Relaxed point defects in Co3Pt5 (Cmmm)

Each is one defect in a periodic cell, named by the atoms that it adds and removes. Nearby atoms may have rearranged, and its site needn't be the most stable one. Unless it was free, the lattice is the bulk crystal's, which may come from another functional.

One interstitial Cu atom (Co24CuPt40, net moment 67 μB), relaxed in r2SCAN with the lattice free:
65
Lattice="-7.7027 0.0019 -7.6082 7.7027 0.0019 -7.6082 0 -7.764 -7.6063" pbc="T T T"
Pt -1.833 -7.729 -20.894
Pt 1.802 -7.703 -20.903
Co -0.013 -7.712 -18.974
Pt -1.688 -5.849 -18.966
Pt -1.837 -7.745 -17.058
Pt 1.815 -7.696 -17.057
Co 0.014 -5.791 -17.057
Co 3.839 -5.779 -17.063
Co 0.012 -1.892 -17.05
Co -3.864 -5.825 -16.894
Pt -3.864 -7.724 -15.174
Co -0.011 -7.713 -15.183
Pt -1.924 -5.774 -15.196
Pt 1.9 -5.761 -15.168
Co -3.864 -3.868 -15.165
Pt -0.018 -3.839 -15.18
Co 3.839 -3.84 -15.159
Pt -1.917 -1.904 -15.169
Pt 1.897 -1.909 -15.161
Pt 3.839 -7.714 -15.149
Co 3.839 -5.821 -13.449
Pt -1.827 -7.705 -13.294
Pt 1.808 -7.731 -13.286
Co -3.864 -5.789 -13.278
Co -0.047 -5.778 -13.291
Pt -5.664 -3.839 -13.28
Pt -2.064 -3.839 -13.28
Co -0.049 -1.889 -13.305
Pt 2.057 -3.843 -13.211
Pt 5.62 -3.843 -13.211
Co -0.013 -7.714 -11.366
Pt 3.839 -7.624 -11.361
Pt 1.663 -5.851 -11.358
Pt -5.738 -5.798 -11.363
Pt -1.99 -5.798 -11.363
Co 3.839 -4.863 -11.361
Pt -7.639 -3.841 -11.37
Co -3.864 -3.838 -11.367
Pt -0.09 -3.841 -11.37
Co 3.839 -2.777 -11.427
Pt -5.745 -1.883 -11.38
Pt -1.984 -1.883 -11.38
Pt 1.651 -1.825 -11.377
Pt 3.839 -0.043 -11.402
Pt -5.665 -3.84 -9.463
Pt -2.063 -3.84 -9.463
Pt 2.067 -3.832 -9.525
Pt 5.61 -3.832 -9.525
Co -3.864 -1.899 -9.474
Pt -1.841 -7.697 -9.449
Pt 1.812 -7.747 -9.45
Co -0.039 -5.793 -9.449
Co -0.037 -1.894 -9.441
Cu 3.839 -1.792 -9.309
Co -0.014 -7.715 -7.574
Pt -1.926 -5.763 -7.56
Pt 1.898 -5.776 -7.587
Pt -0.008 -3.841 -7.571
Pt -1.923 -1.911 -7.553
Pt 1.892 -1.906 -7.561
Co -3.864 -1.862 -5.88
Co 0.022 -5.779 -5.682
Co 0.024 -1.891 -5.697
Co 3.839 -1.894 -5.667
Pt -1.677 -1.827 -3.769
